Relaxed structures from a DFT study of Si on Hf's site in HfO2 (P21/c)

They can include metastable forms and reference structures, such as a clean host or a free molecule. Learned potentials proposed many of the starting structures, and made any amorphous part.

A periodic cell (Hf47O96Si, charge +1, net moment 1 μB), relaxed in HSE06:
144
Lattice="-4.2463 10.3485 -5.2284 4.2463 10.3485 5.2284 11.134 -5.1742 -5.2284" pbc="T T T"
Hf 7.782 7.531 -8.924
Si 8.046 2.214 -8.744
O 6.202 6.476 -7.969
O 6.628 4.014 -7.653
O 6.69 9.095 -7.73
O 8.552 1.722 -7.141
O 8.537 6.874 -7.055
O 3.403 6.875 -7.046
Hf 5.145 2.831 -6.771
Hf -0.004 7.967 -6.76
Hf 5.114 7.978 -6.753
Hf 7.365 0.208 -6.35
Hf 2.217 5.387 -6.313
Hf 7.344 5.405 -6.301
Hf 2.213 10.561 -6.317
Hf 7.331 10.553 -6.312
O 9.064 -0.885 -6.034
O 3.917 4.266 -6.006
O 9.055 4.289 -6.009
O -1.207 9.446 -6.012
O 3.916 9.461 -6.011
O 9.05 9.461 -6.013
O 10.723 11.553 -5.543
O 10.937 -3.971 -5.359
O 5.796 1.31 -5.426
O 10.894 1.322 -5.356
O 0.625 6.497 -5.34
O 5.772 6.508 -5.341
O 10.898 6.507 -5.341
O 0.62 11.657 -5.349
O 5.766 11.672 -5.341
O 6.244 3.838 -5.085
O 1.104 9.008 -5.107
O 6.239 9.021 -5.109
O 11.427 13.476 -4.776
O 8.119 0.912 -4.488
O 2.96 6.06 -4.441
O 8.098 6.066 -4.415
O -2.179 11.189 -4.44
O 2.958 11.241 -4.438
O 8.095 11.237 -4.444
Hf 9.799 -0.226 -4.145
Hf 4.683 4.962 -4.137
Hf 9.802 4.969 -4.127
Hf -0.495 10.088 -4.138
Hf 4.664 10.134 -4.136
Hf 9.811 10.151 -4.134
Hf 9.807 15.26 -4.068
Hf 6.923 2.37 -3.715
Hf 12.007 2.362 -3.719
Hf 1.776 7.536 -3.71
Hf 12.02 7.547 -3.7
Hf 6.907 7.556 -3.694
Hf 1.76 12.71 -3.703
Hf 6.896 12.701 -3.691
O 8.603 -1.691 -3.405
O 3.487 3.489 -3.397
O 8.625 3.475 -3.396
O -1.778 8.546 -3.413
O 3.467 8.653 -3.397
O 8.612 8.659 -3.393
O -1.639 13.805 -3.414
O 3.464 13.84 -3.385
O 8.579 13.826 -3.381
O 10.731 11.705 -2.919
O 5.342 1.265 -2.76
O 10.44 1.254 -2.74
O 0.189 6.437 -2.734
O 5.331 6.438 -2.73
O 10.476 6.433 -2.718
O 0.196 11.59 -2.738
O 5.323 11.613 -2.72
O 5.333 16.779 -2.731
O 5.807 -1.26 -2.501
O 0.667 3.926 -2.508
O 5.817 3.922 -2.493
O 10.955 3.916 -2.483
O 0.604 9.085 -2.511
O 5.795 9.094 -2.488
O 10.908 9.115 -2.49
O 0.669 14.275 -2.496
O 5.794 14.26 -2.484
O 12.745 1.699 -1.856
O 7.703 11.999 -1.854
O 2.545 1.716 -1.849
O 7.653 1.694 -1.832
O 2.508 6.88 -1.821
O 7.659 6.872 -1.822
O 12.793 6.858 -1.813
O 2.505 12.066 -1.815
O 2.535 17.211 -1.834
Hf -0.885 2.775 -1.528
Hf 4.27 2.815 -1.533
Hf 9.365 2.797 -1.522
Hf -0.88 7.988 -1.504
Hf 4.228 7.979 -1.522
Hf 9.363 7.969 -1.52
Hf -0.895 13.153 -1.525
Hf 4.211 13.166 -1.519
Hf 1.419 0.273 -1.149
Hf 1.34 5.382 -1.097
Hf 6.471 5.396 -1.09
Hf 11.627 5.367 -1.062
Hf 1.326 10.571 -1.088
Hf 6.469 10.571 -1.089
Hf 1.328 15.752 -1.112
O 3.046 4.281 -0.801
O 8.177 4.281 -0.779
O 8.158 9.438 -0.773
O 3.037 9.475 -0.795
O 13.426 4.279 -0.741
O 3.009 14.667 -0.742
O 4.899 6.502 -0.13
O 10.061 6.489 -0.115
O 4.895 11.692 -0.125
O 0.223 3.79 0.106
O 5.366 3.835 0.113
O 10.509 3.836 0.122
O 0.241 9.022 0.118
O 5.349 9.027 0.144
O 10.502 9.015 0.112
O 0.235 14.194 0.125
O 5.328 14.217 0.127
O 2.07 6.041 0.786
O 12.368 6.023 0.83
O 7.229 6.078 0.782
O 2.083 11.248 0.788
O 7.223 11.256 0.778
O 1.929 16.493 0.848
Hf 3.789 4.951 1.073
Hf 8.926 4.95 1.089
Hf 3.785 10.143 1.09
Hf 8.928 10.131 1.072
Hf 3.76 15.329 1.113
Hf 6.037 7.546 1.518
Hf 11.157 7.538 1.528
Hf 6.027 12.75 1.491
O 2.598 8.638 1.8
O 7.722 8.674 1.84
O 2.585 13.84 1.848
O 4.469 6.437 2.45
O 4.472 11.632 2.472
O 4.902 9.107 2.814
Hf 3.317 7.931 3.649

A periodic cell (Hf47O96Si), relaxed in HSE06:
144
Lattice="-4.2463 10.3485 -5.2284 4.2463 10.3485 5.2284 11.134 -5.1742 -5.2284" pbc="T T T"
Hf 7.728 7.541 -8.97
O 6.045 6.682 -8.164
O 6.7 9.132 -7.732
O 6.852 4.381 -7.353
O 8.56 1.718 -7.055
O 8.458 6.671 -7.102
O 3.374 6.9 -7.054
Hf -0.018 7.975 -6.764
Hf 5.166 2.885 -6.661
Hf 5.132 7.945 -6.75
Si 7.865 5.31 -6.362
Hf 7.337 0.231 -6.314
Hf 2.211 5.412 -6.316
Hf 2.233 10.551 -6.309
Hf 7.33 10.567 -6.317
O 9.132 4.308 -6.079
O 9.043 -0.882 -6.024
O 3.891 4.306 -6.004
O -1.209 9.446 -6.01
O 9.041 9.44 -6.014
O 3.937 9.471 -6
O 10.918 -3.848 -5.408
O 5.765 1.281 -5.353
O 0.619 6.507 -5.352
O 10.87 6.492 -5.352
O 10.922 1.323 -5.348
O 0.658 11.674 -5.34
O 5.797 11.698 -5.333
O 10.912 11.667 -5.349
O 5.582 6.607 -5.249
O 1.122 9.019 -5.114
O 6.285 9.055 -5.12
O 6.115 3.734 -4.977
O 7.958 5.909 -4.753
O 8.106 0.927 -4.463
O -2.154 11.251 -4.464
O 2.907 6.036 -4.416
O 2.977 11.235 -4.423
O 8.122 11.257 -4.42
Hf -0.452 10.142 -4.152
Hf 9.782 -0.213 -4.132
Hf 9.817 4.939 -4.122
Hf 4.685 4.985 -4.145
Hf 4.693 10.134 -4.146
Hf 9.798 10.137 -4.141
Hf 9.807 15.422 -4.102
Hf 6.848 7.503 -3.78
Hf 6.884 2.36 -3.677
Hf 12.041 2.364 -3.688
Hf 1.791 7.553 -3.706
Hf 12.027 7.55 -3.715
Hf 1.784 12.713 -3.7
Hf 12.097 12.69 -3.721
Hf 6.975 12.755 -3.666
O 8.619 8.581 -3.481
O 8.538 -1.611 -3.389
O 3.467 3.487 -3.374
O 8.603 3.498 -3.402
O -1.607 8.636 -3.41
O 3.491 8.65 -3.394
O 3.481 13.837 -3.395
O -1.68 13.795 -3.349
O 8.758 13.863 -3.336
O 10.451 6.425 -2.767
O 5.328 1.246 -2.727
O 10.456 1.278 -2.731
O 0.208 6.431 -2.735
O 5.328 6.427 -2.685
O 0.2 11.603 -2.726
O 5.387 11.619 -2.739
O 10.505 11.702 -2.724
O 5.315 16.791 -2.744
O 5.786 -1.253 -2.502
O 0.674 3.92 -2.508
O 10.931 3.923 -2.492
O 0.697 9.091 -2.49
O 5.82 9.073 -2.517
O 10.898 9.123 -2.513
O 0.649 14.237 -2.475
O 5.821 14.276 -2.502
O 5.798 3.911 -2.435
O 7.703 6.761 -1.968
O 2.532 1.678 -1.843
O 7.663 1.697 -1.802
O 12.781 1.713 -1.805
O 2.52 6.876 -1.807
O 12.759 6.894 -1.834
O 2.532 12.043 -1.823
O 7.696 12.091 -1.79
O 2.52 17.21 -1.832
Hf -0.832 7.925 -1.55
Hf 9.335 7.958 -1.57
Hf -0.901 2.814 -1.548
Hf 4.234 2.8 -1.522
Hf 9.366 2.799 -1.512
Hf 4.24 7.972 -1.521
Hf -0.911 13.135 -1.523
Hf 4.246 13.153 -1.534
Hf 1.347 0.217 -1.097
Hf 1.348 5.376 -1.083
Hf 6.46 5.382 -1.081
Hf 11.59 5.395 -1.086
Hf 1.339 10.565 -1.092
Hf 6.478 10.577 -1.107
Hf 1.329 15.726 -1.104
O 3.026 4.255 -0.75
O 8.176 4.27 -0.769
O 13.311 4.32 -0.769
O 8.148 9.421 -0.816
O 3.034 9.457 -0.781
O 3.04 14.627 -0.792
O 4.883 6.495 -0.098
O 10.003 6.504 -0.147
O 4.894 11.669 -0.138
O 0.217 3.84 0.101
O 10.526 3.855 0.133
O 0.213 9.014 0.139
O 5.36 9.019 0.117
O 10.48 9.016 0.097
O 0.228 14.182 0.105
O 5.355 14.182 0.106
O 5.355 3.844 0.152
O 0.225 19.377 0.225
O 2.08 6.042 0.81
O 7.232 6.094 0.761
O 12.31 6.076 0.78
O 2.071 11.235 0.787
O 7.218 11.231 0.77
O 2.092 16.404 0.777
Hf 3.778 4.936 1.115
Hf 8.932 4.965 1.083
Hf 3.793 10.133 1.086
Hf 8.922 10.124 1.076
Hf 3.817 15.297 1.072
Hf 6.011 7.539 1.528
Hf 11.14 7.576 1.525
Hf 6.04 12.718 1.517
O 2.604 8.652 1.842
O 7.71 8.656 1.825
O 2.593 13.833 1.811
O 4.447 6.413 2.506
O 4.454 11.609 2.469
O 4.912 9.08 2.762
Hf 3.341 7.994 3.742

A periodic cell (Hf47O96Si), relaxed in HSE06:
144
Lattice="-4.2463 10.3485 -5.2284 4.2463 10.3485 5.2284 11.134 -5.1742 -5.2284" pbc="T T T"
Hf 7.737 7.523 -8.965
O 6.018 6.715 -8.249
O 6.69 9.142 -7.73
O 6.723 4.374 -7.417
O 8.531 1.718 -7.059
O 3.416 6.869 -7.068
O 8.357 6.702 -7.027
Hf 5.159 7.936 -6.799
Hf -0.022 7.972 -6.758
Hf 5.192 2.897 -6.695
Hf 7.336 0.231 -6.311
Hf 2.223 5.41 -6.313
Hf 2.236 10.543 -6.302
Hf 7.334 10.57 -6.319
Si 7.554 5.429 -6.19
O 9.04 -0.884 -6.02
O 3.897 4.274 -5.988
O 8.924 4.341 -6.021
O -1.213 9.439 -6.003
O 3.929 9.444 -5.999
O 9.018 9.423 -5.989
O 6.022 6.344 -5.59
O 10.929 -3.861 -5.431
O 10.899 1.346 -5.351
O 10.902 11.663 -5.363
O 5.77 1.305 -5.35
O 0.645 6.5 -5.338
O 10.879 6.49 -5.348
O 0.651 11.673 -5.334
O 5.793 11.666 -5.338
O 1.114 9.015 -5.104
O 6.228 8.961 -5.118
O 6.204 3.77 -5.003
O 8.085 5.998 -4.562
O 8.108 0.923 -4.46
O 3.009 6.111 -4.471
O -2.152 11.25 -4.462
O 2.971 11.235 -4.423
O 8.109 11.244 -4.429
Hf 4.697 4.933 -4.152
Hf 9.79 -0.209 -4.136
Hf 9.8 4.946 -4.122
Hf -0.454 10.142 -4.145
Hf 4.682 10.126 -4.146
Hf 9.808 10.149 -4.137
Hf 9.812 15.399 -4.096
Hf 6.937 7.518 -3.769
Hf 6.902 2.355 -3.676
Hf 12.021 2.372 -3.699
Hf 1.78 7.547 -3.696
Hf 12.024 7.547 -3.71
Hf 1.773 12.716 -3.693
Hf 6.964 12.744 -3.666
Hf 12.08 12.701 -3.729
O 8.538 -1.605 -3.376
O 3.478 3.502 -3.378
O 8.608 3.483 -3.373
O 8.621 8.626 -3.427
O -1.641 8.66 -3.393
O 3.468 8.672 -3.382
O 3.473 13.837 -3.392
O 8.718 13.851 -3.358
O -1.691 13.798 -3.337
O 5.355 6.456 -2.827
O 5.332 1.253 -2.722
O 10.454 1.281 -2.731
O 0.19 6.448 -2.726
O 10.449 6.436 -2.746
O 0.185 11.604 -2.72
O 5.37 11.626 -2.739
O 10.491 11.699 -2.739
O 5.327 16.789 -2.729
O 5.784 -1.258 -2.493
O 0.673 3.927 -2.506
O 10.939 3.917 -2.488
O 0.669 9.095 -2.484
O 5.816 9.097 -2.509
O 10.911 9.128 -2.504
O 0.63 14.231 -2.471
O 5.817 14.278 -2.496
O 5.791 3.923 -2.445
O 7.677 6.83 -1.889
O 2.536 1.683 -1.848
O 7.664 1.69 -1.797
O 12.78 1.691 -1.823
O 2.543 6.849 -1.836
O 12.766 6.887 -1.833
O 2.529 12.042 -1.823
O 7.698 12.082 -1.805
O 2.518 17.207 -1.834
Hf -0.899 2.811 -1.543
Hf 4.233 2.802 -1.51
Hf 9.367 2.796 -1.507
Hf -0.932 8.01 -1.52
Hf 4.245 7.986 -1.541
Hf 9.354 7.975 -1.533
Hf -0.957 13.108 -1.507
Hf 4.243 13.156 -1.532
Hf 1.347 0.216 -1.106
Hf 1.325 5.398 -1.086
Hf 6.473 5.389 -1.091
Hf 11.591 5.392 -1.083
Hf 1.335 10.568 -1.094
Hf 6.484 10.588 -1.108
Hf 1.322 15.717 -1.112
O 8.17 4.277 -0.768
O 13.302 4.302 -0.772
O 3.025 9.44 -0.779
O 8.159 9.443 -0.796
O 3.038 14.63 -0.787
O 3.009 4.25 -0.749
O 4.894 6.492 -0.15
O 10 6.505 -0.129
O 4.896 11.677 -0.137
O 0.214 3.841 0.106
O 5.348 3.844 0.149
O 10.507 3.842 0.132
O 0.168 9.025 0.111
O 5.357 9.019 0.116
O 10.485 9.02 0.11
O 0.215 14.18 0.111
O 5.362 14.198 0.116
O 0.224 19.37 0.2
O 2.074 6.056 0.796
O 7.221 6.076 0.775
O 12.303 6.065 0.778
O 2.072 11.233 0.785
O 7.218 11.242 0.777
O 2.084 16.415 0.773
Hf 3.764 4.928 1.108
Hf 8.929 4.962 1.091
Hf 3.792 10.129 1.083
Hf 8.919 10.135 1.086
Hf 3.804 15.307 1.085
Hf 6.014 7.537 1.518
Hf 11.146 7.566 1.53
Hf 6.031 12.721 1.514
O 2.59 8.655 1.837
O 7.71 8.657 1.83
O 2.591 13.833 1.815
O 4.449 6.413 2.48
O 4.459 11.611 2.458
O 4.906 9.08 2.752
Hf 3.335 7.994 3.727

A periodic cell (Hf47O96Si, charge -1, net moment 1 μB), relaxed in HSE06:
144
Lattice="-4.2463 10.3485 -5.2284 4.2463 10.3485 5.2284 11.134 -5.1742 -5.2284" pbc="T T T"
Hf 7.799 7.548 -8.898
O 6.198 6.435 -7.964
O 6.685 3.928 -7.737
O 6.675 9.089 -7.724
O 8.535 1.691 -7.063
O 3.407 6.86 -7.06
O 8.516 6.872 -7.051
Hf 5.125 2.804 -6.767
Hf -0.024 7.968 -6.754
Hf 5.115 7.973 -6.755
Hf 7.324 0.214 -6.335
Hf 2.214 5.382 -6.313
Hf 7.35 5.386 -6.311
Hf 2.215 10.564 -6.327
Hf 7.352 10.557 -6.298
O 9.06 -0.908 -6.04
O 9.016 4.249 -6.013
O 3.92 4.289 -6.019
O 8.975 9.4 -5.996
O -1.193 9.478 -6.029
O 3.914 9.455 -6.02
O 10.794 6.375 -5.487
O 5.772 1.329 -5.355
O 0.647 11.674 -5.367
O 10.91 -3.828 -5.339
O 10.895 1.326 -5.345
O 0.628 6.491 -5.328
O 5.761 6.5 -5.346
O 5.767 11.685 -5.341
O 10.905 11.724 -5.339
O 6.235 3.838 -5.119
O 1.115 9.008 -5.111
O 6.22 9.015 -5.104
O 8.095 0.881 -4.435
O 8.071 6.047 -4.427
O 2.957 6.065 -4.435
O -2.159 11.235 -4.436
O 2.961 11.227 -4.447
O 8.103 11.235 -4.433
Hf 9.791 15.318 -4.151
Hf 9.794 -0.212 -4.135
Hf 4.676 4.964 -4.146
Hf 9.842 5.025 -4.131
Hf -0.449 10.135 -4.143
Hf 4.669 10.136 -4.141
Hf 9.844 10.075 -4.138
Hf 6.924 2.382 -3.712
Hf 12.023 2.372 -3.7
Hf 6.898 7.544 -3.694
Hf 1.771 7.551 -3.695
Hf 1.778 12.724 -3.718
Hf 6.912 12.708 -3.708
Hf 12.021 12.722 -3.71
O 8.605 -1.694 -3.401
O 3.481 3.477 -3.41
O 8.628 3.478 -3.407
O -1.633 8.64 -3.417
O 8.588 8.633 -3.407
O 3.472 8.659 -3.391
O -1.639 13.829 -3.391
O 3.5 13.8 -3.413
O 8.594 13.853 -3.405
O 0.225 11.612 -2.775
O 10.456 1.247 -2.732
O 5.338 1.262 -2.745
O 0.209 6.428 -2.732
O 5.305 6.434 -2.729
O 5.336 11.606 -2.732
O 10.454 11.654 -2.749
O 5.322 16.776 -2.703
O 10.329 6.316 -2.586
O 5.799 -1.259 -2.494
O 0.665 3.923 -2.483
O 5.81 3.926 -2.511
O 10.971 3.872 -2.496
O 0.668 9.102 -2.493
O 5.789 9.098 -2.489
O 0.706 14.255 -2.548
O 5.805 14.266 -2.497
O 10.834 9.189 -2.443
O 12.825 6.844 -1.936
O 2.521 1.715 -1.819
O 7.651 1.704 -1.826
O 12.788 1.687 -1.825
O 2.519 6.893 -1.814
O 7.61 6.903 -1.802
O 2.521 12.05 -1.822
O 7.652 12.057 -1.825
O 2.51 17.244 -1.803
Hf 9.401 7.962 -1.564
Hf -0.818 2.82 -1.467
Hf 4.243 2.805 -1.539
Hf 9.361 2.808 -1.542
Hf -0.911 7.984 -1.516
Hf 4.227 7.992 -1.515
Hf -0.867 13.147 -1.49
Hf 4.229 13.141 -1.53
Hf 1.344 0.212 -1.083
Hf 1.344 5.408 -1.079
Hf 6.464 5.399 -1.093
Hf 11.531 5.378 -1.092
Hf 1.287 10.585 -1.096
Hf 6.482 10.558 -1.089
Hf 1.299 15.698 -1.08
O 3.045 4.291 -0.799
O 8.174 4.294 -0.788
O 13.293 4.298 -0.801
O 3.034 9.478 -0.758
O 8.168 9.46 -0.781
O 3.062 14.651 -0.803
O 4.89 6.508 -0.113
O 10.009 6.512 -0.053
O 4.896 11.673 -0.112
O 0.176 14.284 -0.019
O 5.364 3.837 0.091
O 0.252 3.853 0.129
O 10.498 3.856 0.109
O 0.251 9.008 0.12
O 5.369 9.015 0.127
O 10.502 9.016 0.135
O 5.367 14.188 0.124
O 0.239 19.397 0.114
O 12.365 6.117 0.729
O 7.196 6.034 0.813
O 2.09 6.059 0.789
O 7.212 11.233 0.798
O 2.091 11.287 0.822
O 2.07 16.366 0.817
Hf 3.799 4.95 1.085
Hf 8.919 4.96 1.096
Hf 3.827 10.109 1.093
Hf 8.928 10.122 1.077
Hf 3.794 15.324 1.068
Hf 6.026 7.529 1.543
Hf 11.14 7.549 1.532
Hf 6.027 12.715 1.524
Si 1.46 12.552 1.703
O 7.734 8.637 1.823
O 2.61 8.651 1.82
O 2.67 13.698 1.788
O 4.443 6.419 2.501
O 4.462 11.597 2.507
O 4.93 9.087 2.73
Hf 3.346 7.981 3.708

A periodic cell (Hf47O96Si, charge +1, net moment 1 μB), relaxed in DD-r2SCAN (22% exact exchange):
144
Lattice="-4.2408 10.328 -5.2028 4.2408 10.328 5.2028 11.0645 -5.164 -5.2028" pbc="T T T"
Hf 7.714 7.519 -8.878
Si 7.967 2.234 -8.706
O 6.143 6.452 -7.922
O 6.641 9.077 -7.695
O 6.598 3.994 -7.628
O 8.464 1.743 -7.099
O 3.352 6.88 -6.992
O 8.459 6.882 -6.999
Hf 5.107 2.816 -6.744
Hf -0.022 7.947 -6.727
Hf 5.07 7.957 -6.717
Hf 7.309 0.207 -6.32
Hf 2.186 5.37 -6.281
Hf 7.287 5.388 -6.271
Hf 2.18 10.535 -6.285
Hf 7.275 10.53 -6.28
O 9.016 -0.86 -6.021
O 3.895 4.273 -5.995
O 9.006 4.299 -5.994
O -1.206 9.443 -5.997
O 3.893 9.46 -5.996
O 9.004 9.465 -5.999
O 10.632 11.522 -5.512
O 5.745 1.307 -5.393
O 10.859 -3.953 -5.327
O 10.816 1.323 -5.323
O 0.599 6.486 -5.307
O 5.72 6.494 -5.309
O 10.821 6.496 -5.307
O 0.592 11.634 -5.316
O 5.715 11.65 -5.307
O 6.205 3.827 -5.068
O 1.09 8.988 -5.085
O 6.2 8.999 -5.087
O 11.347 13.459 -4.772
O 8.053 0.894 -4.451
O 2.918 6.026 -4.4
O 8.029 6.031 -4.374
O -2.202 11.144 -4.398
O 2.916 11.199 -4.398
O 8.024 11.191 -4.399
Hf 9.741 -0.221 -4.123
Hf 4.647 4.951 -4.117
Hf 9.742 4.961 -4.104
Hf -0.504 10.071 -4.115
Hf 4.63 10.116 -4.113
Hf 9.744 10.126 -4.102
Hf 9.759 15.225 -4.052
Hf 6.874 2.368 -3.695
Hf 11.937 2.362 -3.697
Hf 1.753 7.523 -3.69
Hf 6.856 7.539 -3.674
Hf 11.947 7.535 -3.681
Hf 1.738 12.687 -3.683
Hf 6.848 12.68 -3.671
O 8.566 -1.707 -3.404
O 8.585 3.448 -3.394
O 3.47 3.46 -3.395
O -1.772 8.522 -3.409
O 3.453 8.615 -3.396
O 8.571 8.615 -3.391
O -1.628 13.756 -3.413
O 3.447 13.794 -3.381
O 8.542 13.779 -3.381
O 10.648 11.686 -2.904
O 10.375 1.248 -2.719
O 5.299 1.259 -2.739
O 0.169 6.423 -2.714
O 5.287 6.42 -2.709
O 10.409 6.418 -2.697
O 0.178 11.564 -2.717
O 5.28 11.588 -2.699
O 5.294 16.741 -2.711
O 5.778 -1.257 -2.492
O 0.66 3.921 -2.499
O 5.785 3.913 -2.486
O 10.898 3.91 -2.474
O 0.6 9.066 -2.502
O 5.764 9.076 -2.48
O 10.851 9.098 -2.479
O 0.664 14.247 -2.487
O 5.763 14.231 -2.474
O 2.508 1.728 -1.818
O 7.596 1.707 -1.806
O 12.664 1.718 -1.824
O 2.473 6.885 -1.793
O 7.599 6.875 -1.793
O 12.709 6.866 -1.785
O 7.646 11.994 -1.826
O 2.472 12.059 -1.787
O 2.505 17.191 -1.811
Hf -0.885 2.768 -1.518
Hf 4.242 2.803 -1.523
Hf 9.315 2.788 -1.513
Hf 9.313 7.946 -1.508
Hf -0.883 7.968 -1.497
Hf 4.202 7.959 -1.513
Hf -0.894 13.123 -1.514
Hf 4.186 13.135 -1.509
Hf 1.402 0.266 -1.137
Hf 1.325 5.367 -1.088
Hf 6.432 5.379 -1.083
Hf 11.566 5.354 -1.054
Hf 1.312 10.545 -1.082
Hf 6.431 10.545 -1.081
Hf 1.319 15.716 -1.106
O 3.04 4.291 -0.811
O 8.145 4.289 -0.79
O 13.366 4.293 -0.757
O 8.13 9.437 -0.787
O 3.031 9.474 -0.807
O 3 14.653 -0.751
O 4.865 6.49 -0.121
O 10.003 6.476 -0.106
O 4.863 11.67 -0.117
O 0.228 3.785 0.104
O 5.344 3.824 0.109
O 10.462 3.826 0.119
O 0.245 9.002 0.114
O 5.329 9.007 0.138
O 10.458 8.993 0.108
O 0.239 14.166 0.124
O 5.303 14.187 0.124
O 2.047 6.01 0.803
O 7.18 6.046 0.795
O 12.3 5.993 0.842
O 2.061 11.207 0.803
O 7.174 11.212 0.794
O 1.902 16.462 0.854
Hf 3.773 4.944 1.071
Hf 8.885 4.943 1.086
Hf 3.771 10.126 1.085
Hf 8.889 10.112 1.068
Hf 3.741 15.305 1.108
Hf 6.007 7.534 1.512
Hf 11.108 7.523 1.521
Hf 5.997 12.726 1.487
O 2.604 8.605 1.778
O 7.703 8.636 1.813
O 2.585 13.8 1.824
O 4.446 6.422 2.449
O 4.447 11.607 2.468
O 4.894 9.09 2.792
Hf 3.314 7.92 3.637

A periodic cell (Hf47O96Si), relaxed in DD-r2SCAN (22% exact exchange):
144
Lattice="-4.2408 10.328 -5.2028 4.2408 10.328 5.2028 11.0645 -5.164 -5.2028" pbc="T T T"
Hf 7.66 7.527 -8.925
O 5.984 6.663 -8.115
O 6.648 9.114 -7.699
O 6.804 4.369 -7.334
O 8.381 6.669 -7.054
O 8.478 1.737 -7.002
O 3.319 6.906 -7.002
Hf 5.083 7.93 -6.716
Hf -0.039 7.955 -6.73
Hf 5.12 2.872 -6.632
Hf 7.278 0.226 -6.283
Si 7.802 5.299 -6.333
Hf 2.178 5.397 -6.285
Hf 2.198 10.527 -6.279
Hf 7.271 10.543 -6.287
O 9.077 4.315 -6.065
O 8.993 -0.86 -6.013
O 3.865 4.313 -5.993
O -1.21 9.446 -5.997
O 8.985 9.436 -5.999
O 3.91 9.472 -5.987
O 10.84 -3.839 -5.376
O 5.711 1.28 -5.322
O 10.843 1.323 -5.317
O 0.592 6.496 -5.319
O 10.791 6.481 -5.321
O 10.831 11.646 -5.316
O 0.629 11.653 -5.309
O 5.744 11.675 -5.301
O 5.537 6.592 -5.228
O 1.105 8.999 -5.093
O 6.239 9.033 -5.099
O 6.082 3.728 -4.966
O 7.894 5.884 -4.723
O 8.038 0.908 -4.426
O 2.868 6.006 -4.379
O -2.171 11.212 -4.428
O 2.933 11.195 -4.384
O 8.053 11.216 -4.383
Hf 9.722 -0.209 -4.112
Hf 9.753 4.933 -4.103
Hf 4.652 4.976 -4.129
Hf -0.462 10.124 -4.131
Hf 4.656 10.118 -4.124
Hf 9.737 10.12 -4.119
Hf 9.747 15.391 -4.079
Hf 6.803 7.49 -3.764
Hf 6.835 2.359 -3.661
Hf 11.966 2.363 -3.671
Hf 1.768 7.539 -3.689
Hf 11.952 7.538 -3.697
Hf 1.759 12.691 -3.682
Hf 12.019 12.672 -3.699
Hf 6.926 12.732 -3.649
O 8.578 8.546 -3.48
O 8.494 -1.624 -3.389
O 3.451 3.461 -3.376
O 8.557 3.477 -3.399
O -1.6 8.602 -3.409
O 3.474 8.615 -3.394
O 3.462 13.792 -3.392
O -1.674 13.753 -3.347
O 8.714 13.816 -3.336
O 5.284 1.242 -2.709
O 10.387 1.273 -2.713
O 0.19 6.415 -2.716
O 5.286 6.412 -2.672
O 10.384 6.408 -2.747
O 0.181 11.577 -2.708
O 5.342 11.594 -2.72
O 10.435 11.671 -2.706
O 5.272 16.754 -2.725
O 5.753 -1.248 -2.494
O 0.667 3.913 -2.501
O 10.873 3.915 -2.485
O 0.689 9.074 -2.482
O 5.788 9.055 -2.509
O 10.841 9.103 -2.505
O 0.64 14.211 -2.467
O 5.788 14.249 -2.494
O 5.766 3.905 -2.432
O 7.648 6.759 -1.947
O 2.497 1.693 -1.819
O 7.604 1.711 -1.779
O 12.697 1.727 -1.781
O 2.487 6.88 -1.783
O 12.675 6.899 -1.808
O 2.497 12.038 -1.796
O 7.638 12.081 -1.766
O 2.485 17.195 -1.805
Hf 9.285 7.938 -1.561
Hf -0.902 2.804 -1.54
Hf 4.207 2.791 -1.516
Hf 9.313 2.79 -1.503
Hf -0.836 7.908 -1.54
Hf 4.213 7.953 -1.515
Hf -0.915 13.105 -1.516
Hf 4.219 13.123 -1.526
Hf 1.331 0.213 -1.092
Hf 1.333 5.362 -1.078
Hf 6.42 5.367 -1.076
Hf 11.527 5.38 -1.08
Hf 1.324 10.541 -1.086
Hf 6.437 10.551 -1.101
Hf 1.313 15.692 -1.096
O 3.018 4.265 -0.763
O 8.141 4.277 -0.778
O 13.254 4.327 -0.781
O 8.114 9.417 -0.827
O 3.027 9.456 -0.795
O 3.032 14.618 -0.804
O 4.849 6.484 -0.094
O 9.946 6.492 -0.141
O 4.86 11.647 -0.131
O 0.219 3.83 0.096
O 5.332 3.835 0.145
O 10.477 3.844 0.128
O 0.215 8.996 0.133
O 5.337 8.999 0.111
O 10.433 8.996 0.092
O 0.23 14.152 0.1
O 5.331 14.153 0.101
O 0.229 19.338 0.216
O 2.055 6.013 0.822
O 12.237 6.043 0.794
O 7.182 6.064 0.774
O 2.046 11.193 0.801
O 7.168 11.189 0.782
O 2.065 16.356 0.794
Hf 3.761 4.929 1.109
Hf 8.89 4.957 1.079
Hf 3.776 10.116 1.081
Hf 8.879 10.107 1.072
Hf 3.798 15.27 1.068
Hf 5.98 7.528 1.522
Hf 11.085 7.562 1.517
Hf 6.01 12.696 1.508
O 2.606 8.616 1.816
O 7.687 8.62 1.801
O 2.596 13.786 1.786
O 4.421 6.399 2.499
O 4.429 11.584 2.463
O 4.899 9.063 2.742
Hf 3.335 7.974 3.723
